Relaxed surfaces of SrMnO3 (Pnma)

Miller indices refer to the conventional cell with roughly a = 4.9 Å, b = 5.5 Å, c = 9.3 Å. A slab's termination, or an adsorbate's site, needn't be the most stable one. Unless it was free, the lattice is the bulk crystal's, which may come from another functional.

A (011) slab (24 Mn, 72 O and 24 Sr atoms), relaxed in r2SCAN:
120
Lattice="4.8606 0 0 -0.0025 21.7175 0 0 0 28.0547" pbc="T T F"
O 3.202 1.319 7.821
O 4.088 6.748 7.821
O 3.2 12.178 7.821
O 4.086 17.607 7.821
Sr 3.65 4.032 7.981
Sr 3.639 9.461 7.981
Sr 3.649 14.89 7.981
Sr 3.638 20.32 7.981
O 0.733 0.014 8.589
O 0.735 2.618 8.592
O 1.696 5.443 8.589
O 1.694 8.048 8.592
O 0.732 10.873 8.589
O 0.734 13.477 8.592
O 1.694 16.302 8.589
O 1.692 18.906 8.592
Mn 1.962 1.315 9.221
Mn 0.467 6.744 9.221
Mn 1.961 12.173 9.221
Mn 0.466 17.603 9.221
Mn 4.419 1.317 9.27
Mn 2.871 6.746 9.27
Mn 4.417 12.175 9.27
Mn 2.87 17.605 9.27
O 3.163 0.054 9.988
O 3.16 2.574 9.993
O 4.126 5.483 9.988
O 4.13 8.003 9.993
O 3.162 10.912 9.988
O 3.159 13.433 9.993
O 4.125 16.342 9.988
O 4.128 18.862 9.993
O 0.749 1.314 10.731
O 1.679 6.743 10.731
O 0.748 12.173 10.731
O 1.678 17.602 10.731
Sr 1.239 4.022 10.899
Sr 1.191 9.451 10.899
Sr 1.238 14.881 10.899
Sr 1.189 20.31 10.899
Sr 3.644 1.27 12.417
Sr 3.648 6.7 12.417
Sr 3.643 12.129 12.417
Sr 3.647 17.559 12.417
O 4.169 3.98 12.573
O 3.123 9.41 12.573
O 4.168 14.839 12.573
O 3.122 20.269 12.573
O 1.748 2.719 13.29
O 1.744 5.234 13.317
O 0.683 8.149 13.29
O 0.688 10.663 13.316
O 1.747 13.578 13.29
O 1.743 16.093 13.317
O 0.682 19.007 13.29
O 0.687 21.522 13.316
Mn 0.507 3.965 14.027
Mn 2.937 3.971 14.028
Mn 1.924 9.394 14.026
Mn 4.355 9.4 14.028
Mn 0.506 14.824 14.027
Mn 2.936 14.83 14.028
Mn 1.923 20.253 14.026
Mn 4.353 20.259 14.028
O 4.174 2.703 14.739
O 3.118 8.132 14.738
O 4.173 13.561 14.739
O 3.117 18.99 14.738
O 4.178 5.217 14.764
O 3.114 10.646 14.764
O 4.177 16.076 14.764
O 3.112 21.505 14.764
O 1.739 3.956 15.482
O 0.693 9.385 15.482
O 1.738 14.814 15.482
O 0.691 20.244 15.482
Sr 1.219 1.236 15.638
Sr 1.214 6.666 15.638
Sr 1.218 12.095 15.638
Sr 1.213 17.524 15.638
Sr 3.671 3.914 17.155
Sr 3.623 9.344 17.155
Sr 3.67 14.773 17.155
Sr 3.622 20.202 17.155
O 4.114 1.193 17.324
O 3.183 6.623 17.323
O 4.112 12.052 17.324
O 3.181 17.481 17.323
O 1.7 2.453 18.067
O 0.732 5.362 18.062
O 0.736 7.883 18.067
O 1.702 10.792 18.062
O 1.699 13.312 18.067
O 0.731 16.221 18.062
O 0.734 18.741 18.067
O 1.701 21.651 18.062
Mn 0.444 1.19 18.785
Mn 2.901 1.192 18.834
Mn 1.991 6.62 18.784
Mn 4.395 6.622 18.834
Mn 0.443 12.049 18.785
Mn 2.9 12.051 18.834
Mn 1.99 17.478 18.784
Mn 4.394 17.48 18.834
O 4.13 2.493 19.466
O 3.168 5.318 19.462
O 3.166 7.922 19.466
O 4.126 10.748 19.463
O 4.129 13.352 19.466
O 3.167 16.177 19.462
O 3.165 18.781 19.466
O 4.125 21.606 19.463
Sr 1.223 3.905 20.073
Sr 1.212 9.334 20.074
Sr 1.222 14.763 20.073
Sr 1.211 20.193 20.074
O 1.661 1.188 20.234
O 0.774 6.618 20.234
O 1.66 12.047 20.234
O 0.773 17.476 20.234

A (001) slab (16 Mn, 48 O and 16 Sr atoms), relaxed in r2SCAN:
80
Lattice="4.8606 0 0 -0.0025 10.9964 0 0 0 32.5449" pbc="T T F"
O 1.694 1.373 7.779
O 1.692 6.871 7.779
Sr 1.3 4.122 7.973
Sr 1.299 9.62 7.973
O 4.154 0.067 8.542
O 4.154 2.679 8.543
O 4.153 5.566 8.542
O 4.152 8.177 8.543
Mn 0.469 1.373 9.218
Mn 2.93 1.373 9.18
Mn 0.467 6.871 9.218
Mn 2.929 6.871 9.18
O 1.724 0.115 9.949
O 1.724 2.631 9.95
O 1.723 5.613 9.949
O 1.723 8.129 9.95
O 4.142 1.373 10.685
O 4.141 6.871 10.685
Sr 3.64 4.123 10.837
Sr 3.639 9.621 10.837
Sr 1.206 1.374 12.351
Sr 1.205 6.872 12.351
O 0.696 4.123 12.48
O 0.695 9.621 12.48
O 3.127 2.866 13.207
O 3.127 5.381 13.208
O 3.126 8.364 13.207
O 3.126 10.879 13.208
Mn 1.932 4.123 13.932
Mn 4.364 4.123 13.94
Mn 1.93 9.621 13.932
Mn 4.363 9.622 13.94
O 0.697 2.866 14.661
O 0.697 5.381 14.66
O 0.696 8.364 14.661
O 0.696 10.879 14.66
O 3.124 4.123 15.385
O 3.123 9.621 15.385
Sr 3.632 1.375 15.474
Sr 3.631 6.873 15.474
Sr 1.227 4.124 17.071
Sr 1.226 9.622 17.071
O 1.735 1.376 17.16
O 1.734 6.874 17.16
O 4.162 0.117 17.885
O 4.162 2.632 17.884
O 4.161 5.615 17.885
O 4.161 8.131 17.884
Mn 0.495 1.375 18.605
Mn 2.928 1.375 18.613
Mn 0.494 6.873 18.605
Mn 2.926 6.873 18.613
O 1.732 0.117 19.337
O 1.732 2.632 19.338
O 1.731 5.616 19.337
O 1.731 8.13 19.338
O 4.163 1.375 20.065
O 4.162 6.873 20.065
Sr 3.653 4.124 20.194
Sr 3.652 9.623 20.194
Sr 1.219 1.376 21.708
Sr 1.218 6.874 21.708
O 0.717 4.126 21.86
O 0.716 9.624 21.86
O 3.135 2.867 22.595
O 3.136 5.383 22.595
O 3.134 8.366 22.595
O 3.134 10.881 22.595
Mn 4.391 4.125 23.327
Mn 4.389 9.624 23.327
Mn 1.929 4.125 23.365
Mn 1.928 9.623 23.365
O 0.706 2.82 24.002
O 0.706 5.431 24.003
O 0.704 8.318 24.002
O 0.704 10.929 24.003
Sr 3.559 1.376 24.572
Sr 3.558 6.874 24.572
O 3.166 4.125 24.765
O 3.164 9.623 24.765

A (111) slab (32 Mn, 96 O and 32 Sr atoms), relaxed in r2SCAN:
160
Lattice="10.5502 0 0 4.4775 13.9759 0 0 0 28.9286" pbc="T T F"
O 7.814 1.231 7.876
O 5.808 2.813 7.909
O 10.053 8.219 7.876
O 8.047 9.801 7.909
Mn 6.1 1.125 8.122
Mn 8.339 8.113 8.122
O 8.371 6.063 8.436
O 10.61 13.051 8.436
O 4.109 0.732 8.463
O 6.347 7.72 8.463
O 10.82 2.152 8.742
O 2.309 5.018 8.736
O 13.059 9.14 8.742
O 4.548 12.006 8.736
Sr 7.985 3.565 8.782
Sr 10.224 10.553 8.782
Mn 1.298 3.684 9.083
Sr 4.071 6.93 9.148
Mn 3.536 10.672 9.083
Sr 6.31 13.918 9.148
O 5.893 5.142 9.577
Sr 10.596 6.715 9.637
O 8.132 12.13 9.577
Sr 12.835 13.703 9.637
Mn 7.141 6.6 9.657
Mn 9.379 13.588 9.657
Sr 4.425 3.031 9.847
Sr 6.664 10.019 9.847
O 6.098 1.06 9.97
O 8.337 8.048 9.97
O 10.532 4.208 10.147
O 12.77 11.196 10.147
O 2.004 2.739 10.411
O 4.242 9.727 10.411
Mn 10.63 2.301 10.604
Mn 12.868 9.289 10.604
O 8.825 2.053 10.88
O 11.064 9.041 10.88
O 0.225 0.486 11.006
O 2.464 7.474 11.006
O 3.638 0.149 11.117
O 5.876 7.137 11.117
O 7.831 5.542 11.162
O 10.07 12.53 11.162
Mn 6.017 5.313 11.433
Mn 8.256 12.301 11.433
O 6.097 3.41 11.835
O 4.13 5.008 11.757
O 8.336 10.398 11.835
O 6.369 11.996 11.757
O 10.6 6.522 12.186
O 12.838 13.51 12.186
Mn 9.513 1.017 12.36
Mn 11.752 8.005 12.36
Sr 5.882 0.914 12.498
O 10.677 2.508 12.499
Sr 1.79 4.436 12.525
Sr 8.121 7.902 12.498
O 12.915 9.496 12.499
Sr 4.029 11.424 12.525
O 3.676 2.48 12.967
Sr 8.438 4.008 13.015
O 5.915 9.468 12.967
Sr 10.677 10.995 13.015
Sr 2.072 0.483 13.087
Mn 4.883 3.969 13.137
Sr 4.31 7.471 13.087
Mn 7.122 10.956 13.137
O 6.046 5.421 13.356
O 8.284 12.409 13.356
O 8.284 1.55 13.674
O 10.523 8.538 13.674
O 10.252 0.001 13.764
O 12.491 6.989 13.764
Mn 10.634 6.675 14.083
Mn 12.873 13.663 14.083
O 10.758 4.831 14.442
O 8.801 6.411 14.374
O 12.996 11.819 14.442
O 11.04 13.399 14.374
O 3.623 4.483 14.487
O 5.861 11.471 14.487
O 5.579 2.902 14.555
O 7.818 9.89 14.555
Mn 3.746 2.639 14.845
Mn 5.985 9.627 14.845
O 1.889 2.325 15.165
O 4.128 9.313 15.165
O 3.857 0.775 15.254
O 6.096 7.763 15.254
O 8.335 3.893 15.572
O 10.573 10.881 15.573
Sr 10.07 1.842 15.842
Mn 9.497 5.345 15.791
Sr 12.309 8.83 15.842
Mn 11.736 12.333 15.791
Sr 5.942 5.306 15.914
Sr 8.181 12.294 15.914
O 10.704 6.834 15.962
O 12.943 13.822 15.962
Sr 6.26 1.412 16.431
Sr 2.04 4.878 16.404
O 3.704 6.805 16.43
Sr 8.498 8.4 16.431
Sr 4.279 11.866 16.404
O 5.942 13.793 16.43
Mn 2.629 1.309 16.569
Mn 4.867 8.297 16.569
O 3.781 2.792 16.743
O 6.019 9.78 16.743
O 8.283 5.904 17.094
O 10.522 12.892 17.094
O 10.25 4.306 17.171
O 12.489 11.294 17.171
Mn 8.363 4.001 17.496
Mn 10.602 10.989 17.496
O 8.504 2.177 17.811
O 6.549 3.772 17.766
O 10.743 9.165 17.811
O 8.788 10.76 17.766
O 1.367 1.839 17.922
O 3.605 8.827 17.923
O 3.316 0.272 18.049
O 5.555 7.26 18.049
Mn 1.512 0.025 18.324
Mn 3.751 7.013 18.324
O 12.377 6.575 18.517
O 14.615 13.563 18.517
O 3.849 5.106 18.781
O 6.087 12.093 18.781
O 6.044 1.266 18.958
O 8.282 8.254 18.958
Sr 9.955 6.283 19.081
Sr 12.194 13.271 19.081
Sr 3.784 2.599 19.292
Mn 7.24 2.713 19.271
Sr 6.023 9.587 19.292
Mn 9.478 9.701 19.271
O 8.487 4.172 19.351
O 10.726 11.16 19.351
Sr 10.309 2.384 19.78
Mn 2.532 5.63 19.846
Sr 12.548 9.372 19.78
Mn 4.771 12.618 19.846
Sr 6.395 5.749 20.146
Sr 8.634 12.737 20.146
O 1.321 0.174 20.187
O 1.521 4.296 20.192
O 3.56 7.162 20.187
O 3.759 11.284 20.192
O 8.033 1.594 20.465
O 6.009 3.25 20.493
O 10.272 8.582 20.465
O 8.248 10.238 20.493
Mn 6.042 1.201 20.807
Mn 8.28 8.189 20.807
O 8.572 6.501 21.02
O 10.811 13.489 21.02
O 4.328 1.095 21.052
O 6.566 8.083 21.052

A (110) slab (24 Mn, 72 O and 24 Sr atoms), relaxed in r2SCAN:
120
Lattice="9.3639 0 0 0 14.6756 0 0 0 27.3664" pbc="T T F"
O 8.689 0.37 7.98
O 8.689 7.708 7.98
O 6.351 1.212 8.689
O 7.896 5.105 8.732
Mn 7.222 7.055 8.681
O 6.351 8.55 8.688
O 7.896 12.443 8.732
Mn 7.222 14.393 8.681
Sr 8.223 2.627 9.038
Sr 8.223 9.965 9.038
O 2.08 3.929 9.169
Sr 0.77 6.179 9.151
O 2.08 11.267 9.169
Sr 0.77 13.517 9.151
O 2.824 0.529 9.636
O 5.649 6.097 9.572
O 2.824 7.866 9.636
O 5.649 13.435 9.572
Mn 2.26 2.319 9.717
Mn 2.26 9.657 9.717
Mn 7.042 5.255 10.351
O 7.829 6.983 10.407
Mn 7.042 12.593 10.351
O 7.829 14.321 10.407
O 6.259 3.498 10.526
O 6.259 10.836 10.526
O 0.827 1.706 10.56
O 0.827 9.044 10.56
Sr 5.477 1.03 10.925
Sr 3.993 4.865 10.945
Sr 5.477 8.368 10.925
Sr 3.993 12.203 10.945
O 3.136 2.423 11.259
O 3.135 9.761 11.259
Mn 2.268 0.634 11.415
O 8.473 4.396 11.373
Mn 2.268 7.972 11.415
O 8.473 11.734 11.373
O 1.518 6.277 11.515
O 1.518 13.615 11.515
Mn 6.998 3.659 12.236
O 6.292 5.386 12.179
Mn 6.998 10.996 12.236
O 6.292 12.723 12.179
O 3.714 7.18 12.275
O 3.714 14.517 12.275
O 7.717 1.872 12.386
O 7.717 9.21 12.386
Sr 0.714 3.187 12.822
Sr 8.496 6.802 12.812
Sr 0.714 10.525 12.822
Sr 8.496 14.14 12.812
O 1.584 0.821 13.17
O 5.529 2.832 13.177
O 1.584 8.159 13.17
O 5.529 10.17 13.177
O 3.019 4.654 13.331
Mn 2.282 6.381 13.287
O 3.019 11.992 13.331
Mn 2.281 13.719 13.287
O 7.701 3.775 14.036
O 7.701 11.113 14.036
Mn 6.963 2.048 14.08
Mn 6.963 9.385 14.08
O 6.266 0.27 14.196
O 0.848 5.597 14.189
O 6.266 7.608 14.196
O 0.848 12.935 14.189
Sr 5.396 5.241 14.545
Sr 5.396 12.579 14.545
Sr 3.814 1.627 14.554
Sr 3.814 8.965 14.554
O 3.035 6.557 14.981
O 3.035 13.895 14.981
O 8.396 1.249 15.091
Mn 2.316 4.77 15.13
O 8.396 8.587 15.091
Mn 2.316 12.108 15.13
O 1.61 3.043 15.187
O 1.61 10.381 15.187
O 6.2 2.152 15.851
O 6.2 9.49 15.851
Mn 6.95 0.457 15.952
O 3.791 4.033 15.993
Mn 6.95 7.795 15.952
O 3.791 11.371 15.993
O 7.817 6.006 16.107
O 7.817 13.344 16.107
Sr 0.795 0.061 16.442
Sr 8.675 3.564 16.421
Sr 0.795 7.399 16.441
Sr 8.675 10.902 16.421
O 1.577 4.931 16.84
O 5.509 6.723 16.807
O 1.577 12.269 16.84
O 5.509 14.061 16.807
O 3.147 1.446 16.959
Mn 2.36 3.174 17.015
O 3.147 8.784 16.959
Mn 2.36 10.511 17.015
Mn 6.942 6.11 17.649
Mn 6.942 13.448 17.649
O 7.506 0.563 17.731
O 7.506 7.9 17.731
O 0.967 2.332 17.794
O 0.967 9.669 17.794
Sr 5.452 2.25 18.215
O 6.762 4.5 18.198
Sr 5.452 9.588 18.215
O 6.762 11.838 18.198
Sr 3.541 5.801 18.328
Sr 3.541 13.139 18.328
O 3.214 3.324 18.635
O 3.214 10.662 18.635
Mn 2.54 1.374 18.685
O 1.669 7.217 18.678
Mn 2.54 8.711 18.685
O 1.669 14.555 18.678
O 4.007 0.721 19.387
O 4.007 8.059 19.387

A (112) slab (32 Mn, 96 O and 32 Sr atoms), relaxed in r2SCAN:
160
Lattice="13.4975 0 0 -6.4979 12.8988 0 0 0 26.7085" pbc="T T F"
O 10.281 3.59 7.901
O 7.646 5.154 7.91
O 0.283 10.04 7.901
O -2.351 11.604 7.91
O 0.179 3.879 8.075
O 3.679 10.328 8.075
Mn -1.432 3.287 8.232
Mn 2.068 9.736 8.232
O 4.963 4.883 8.288
O -5.034 11.333 8.288
O 11.647 1.612 8.639
O 1.649 8.061 8.639
Sr 2.477 3.112 8.665
Sr 6.696 3.103 8.71
Mn 6.46 6.155 8.669
Sr -3.301 9.552 8.71
Sr 5.976 9.561 8.665
Mn -3.537 12.604 8.669
O 4.036 1.113 8.934
O 7.535 7.562 8.934
O 8.766 1.268 9.081
O -1.231 7.717 9.081
Mn 10.161 2.494 9.4
Mn 0.164 8.943 9.4
O 1.416 0.739 9.496
Sr 9.475 5.663 9.475
O 4.915 7.189 9.496
Sr -0.522 12.112 9.476
O -1.831 3.755 9.912
O 2.614 5.453 9.858
O 1.669 10.204 9.912
O 6.114 11.902 9.858
Mn 4.511 5.439 9.955
Mn -5.486 11.888 9.955
Sr 0.072 5.536 10.066
Sr 3.572 11.985 10.066
O 6.409 5.326 10.29
O -3.589 11.775 10.29
O 8.798 3.422 10.352
O -1.2 9.872 10.352
O 4.157 3.615 10.606
O 7.657 10.064 10.606
O 6.546 1.72 10.741
O -3.451 8.169 10.741
Mn 8.434 1.634 10.911
Mn -1.563 8.083 10.911
Sr -0.6 1.544 10.977
Sr 2.899 7.994 10.977
O 10.312 1.541 11.059
O 1.411 3.254 11.058
O 0.314 7.991 11.059
O 4.911 9.704 11.058
O -1.904 6.307 11.442
O 1.596 12.757 11.442
Sr 3.325 1.271 11.476
Mn 2.804 4.538 11.494
Sr 6.824 7.72 11.476
Mn 6.303 10.988 11.494
O 4.111 5.795 11.862
O -5.886 12.244 11.862
O 8.844 5.934 11.988
O -1.153 12.384 11.988
Mn 6.701 0.743 12.363
Sr 6.121 3.927 12.419
O 1.356 5.416 12.391
Mn -3.297 7.192 12.363
Sr -3.877 10.377 12.419
O 4.856 11.866 12.391
O 8.067 2.017 12.734
O -0.871 3.708 12.739
O -1.93 8.466 12.734
O 2.629 10.157 12.739
Sr 10.075 3.643 12.834
Sr 0.077 10.093 12.834
Mn 1.019 3.638 12.888
Mn 4.519 10.087 12.888
O 2.892 3.548 13.108
O 6.392 9.997 13.108
O 5.314 1.639 13.282
O 8.813 8.089 13.282
O 0.675 1.846 13.426
O 4.175 8.295 13.426
O 6.596 6.387 13.6
O -3.401 12.836 13.6
Mn 8.469 6.297 13.82
Mn -1.529 12.746 13.82
Sr -0.587 6.291 13.875
Sr 2.913 12.741 13.875
O 11.418 1.468 13.975
O -3.138 6.227 13.97
O 1.421 7.918 13.975
O 0.362 12.676 13.97
Mn -0.712 2.742 14.345
O 8.132 4.518 14.317
Sr 3.367 6.007 14.29
Mn 2.788 9.192 14.345
O -1.866 10.968 14.317
Sr 6.867 12.457 14.289
O 0.644 4 14.72
O 4.144 10.45 14.72
O 5.377 4.14 14.847
O -4.621 10.589 14.847
Sr 2.664 2.214 15.233
Mn 6.684 5.396 15.215
Sr 6.164 8.664 15.232
Mn -3.313 11.846 15.215
O 11.392 3.627 15.267
O 1.395 10.077 15.267
O -0.824 8.393 15.65
O 4.577 0.231 15.65
Sr 6.589 1.941 15.732
O 9.174 1.944 15.65
O 8.077 6.68 15.65
Sr -3.409 8.39 15.732
Mn 11.052 1.851 15.797
Mn 1.054 8.301 15.797
O -0.558 1.765 15.967
O 2.942 8.215 15.967
O 5.331 6.32 16.103
O -4.667 12.769 16.103
O 10.688 0.063 16.357
O 3.079 4.609 16.419
O 0.69 6.512 16.356
O 6.579 11.058 16.419
Sr 9.416 4.399 16.642
Sr -0.582 10.848 16.642
Mn 4.977 4.496 16.754
O -2.178 6.18 16.796
Mn -5.021 10.945 16.754
O 1.321 12.629 16.796
O 6.874 4.482 16.85
O -3.123 10.931 16.85
O 4.573 2.746 17.213
Sr 0.012 4.272 17.233
O 8.072 9.195 17.213
Sr 3.512 10.721 17.233
Mn 9.324 0.991 17.308
Mn -0.673 7.441 17.308
O 10.72 2.217 17.627
O 0.722 8.667 17.627
O 1.953 2.372 17.775
O 5.453 8.822 17.775
Sr 3.512 0.373 18.043
Sr 12.79 0.383 17.998
Mn 3.027 3.78 18.04
Sr 2.792 6.832 17.998
Sr 7.012 6.823 18.043
Mn 6.527 10.229 18.04
O 7.839 1.873 18.069
O -2.159 8.323 18.069
O 4.525 5.051 18.42
O -5.473 11.501 18.42
Mn 7.42 0.198 18.476
Mn -2.578 6.648 18.476
O 9.309 6.056 18.633
O -0.689 12.505 18.633
O 1.842 4.78 18.799
O -0.793 6.344 18.808
O 5.342 11.23 18.799
O 2.707 12.794 18.808

A (214) slab (32 Mn, 96 O and 32 Sr atoms, net moment 4 μB), relaxed in r2SCAN with the first 60 atoms held:
160
Lattice="12.0218 0 0 -3.9284 12.9132 0 0 0 27.9338" pbc="T T F"
O 6.134 2.794 11.672
Mn 6.636 0.963 11.847
O 10.997 1.916 11.799
Sr 5.367 5.209 11.775
O 7.106 9.359 11.787
O 2.258 0.03 11.926
Mn 0.625 0.958 11.852
O -0.057 8.488 11.92
O 3.225 6.601 12.047
Mn 1.576 7.559 11.994
Mn 7.587 7.554 11.999
Sr 8.856 3.308 12.071
O 3.188 12.071 12.059
O 8.088 5.724 12.174
O 1.276 2.616 12.536
Sr 5.909 12.443 12.594
O 2.243 9.188 12.657
O 4.987 0.861 12.801
O 5.954 7.432 12.922
Sr -2.608 10.518 12.865
O -0.859 4.324 13.284
O 4.004 3.447 13.411
Sr -1.626 6.74 13.387
O 0.113 10.89 13.399
O 7.287 1.561 13.538
Mn -0.357 2.494 13.459
Mn 5.653 2.489 13.464
O 4.971 10.018 13.532
Mn 0.594 9.085 13.611
Mn 6.605 9.09 13.606
O 0.124 0.689 13.671
Sr 1.863 4.839 13.683
O 8.254 8.132 13.659
O 1.095 7.255 13.786
O 6.305 4.147 14.148
Sr 2.845 1.061 14.206
O 7.272 10.718 14.269
O 10.015 2.391 14.413
O -1.039 8.963 14.534
Sr 2.421 12.049 14.477
O 4.17 5.855 14.896
O 9.033 4.978 15.023
Sr 3.403 8.271 14.999
O 5.142 12.421 15.011
O 0.294 3.091 15.15
Mn 4.671 4.025 15.071
Mn 10.682 4.02 15.076
O -2.022 11.549 15.144
Mn -0.388 10.621 15.218
Mn 5.623 10.616 15.223
O 5.152 2.22 15.283
Sr 6.891 6.37 15.295
O 1.261 9.663 15.271
O 6.124 8.785 15.398
Sr 7.873 2.592 15.817
O -0.688 5.677 15.76
O 0.279 12.249 15.881
O 3.022 3.922 16.025
Sr 11.378 0.666 16.089
O 3.989 10.494 16.146
O 6.409 11.226 7.838
O 4.919 4.052 8.096
Sr 2.42 8.964 8.15
O -0.531 4.976 8.228
O -2.195 9.14 8.208
O 2.44 2.891 8.262
O 9.504 3.058 8.28
Sr 6.11 6.197 8.304
O 2.387 5.678 8.437
O 8.945 6.06 8.454
O 4.948 9.161 8.532
O 4.33 12.842 8.516
Mn 3.305 4.215 8.569
Mn 9.941 4.64 8.605
Mn 4.912 10.941 8.607
O -2.964 11.718 8.626
Mn -1.367 10.56 8.749
O 0.247 9.752 8.782
Sr 7.172 2.349 8.906
Sr 10.841 0.361 8.973
Sr 7.747 9.667 9.337
O -0.647 12.376 9.423
O 3.042 10.813 9.481
Sr -0.795 7.598 9.631
O 4.429 6.585 9.828
O 7.326 4.565 9.863
O 1.087 1.278 10.064
O 5.978 0.468 10.159
O 2.125 7.928 10.198
Mn -2.29 12.331 10.182
Mn 3.689 12.381 10.172
Sr 0.504 3.762 10.292
Mn 2.779 6.185 10.287
O 7.004 7.141 10.266
O 5.339 11.397 10.316
O 3.195 4.249 10.361
O 10.028 4.817 10.367
Mn 8.416 5.926 10.354
O -1.859 10.497 10.497
Sr 3.699 1.639 10.567
O 8.282 1.131 10.931
Sr 0.903 10.958 10.933
O 9.275 7.536 11.079
O 0.979 5.941 11.183
Sr 4.444 8.899 11.167
O 8.024 12.264 11.184
Sr 8.472 9.775 16.491
O 1.993 0.984 16.628
O 9.242 7.401 16.574
Mn 3.674 5.551 16.684
Mn 9.701 5.57 16.687
O 2.043 6.507 16.658
O 6.991 0.219 16.758
O 5.323 4.616 16.768
Mn -1.373 12.148 16.837
Mn 4.643 12.172 16.828
O 10.197 3.749 16.882
Sr -0.085 7.869 16.89
O 6.308 11.189 16.91
O -0.86 10.305 17.044
O 4.356 7.202 17.367
O 9.308 0.837 17.472
Sr 0.906 4.124 17.608
O 8.025 5.497 17.653
O -2.982 11.909 17.818
Sr 4.403 2.303 17.93
O 2.198 9.032 18.055
Sr 1.545 11.502 18.082
O 7.348 2.636 18.207
O 7.048 8.154 18.189
Mn 2.736 7.075 18.341
O -0.149 1.504 18.36
O -1.713 6.088 18.395
Mn 8.734 7.041 18.381
Sr 4.851 9.427 18.354
Mn 1.512 0.728 18.48
Mn 7.694 0.859 18.493
O 3.214 5.298 18.501
O -0.664 12.732 18.465
O 4.194 11.842 18.623
O 2.166 2.382 19.035
Sr 5.819 5.604 19.027
O 9.293 8.813 19.115
Sr 9.579 3.634 19.187
O 1.04 7.142 19.177
O 6.014 0.738 19.313
Sr 6.604 12.542 19.429
Mn 1.68 8.693 19.732
Mn 7.655 8.654 19.774
Sr -1.631 10.929 19.822
O 3.356 7.892 19.911
O 8.48 1.409 20.102
O 5.505 3.477 20.142
O -0.186 3.69 20.083
O 7.948 6.845 20.078
O 0.663 10.047 20.06
O 6.819 10.119 20.103
Mn 0.685 2.213 20.169
Mn 6.706 2.246 20.162
O 1.034 0.292 20.256
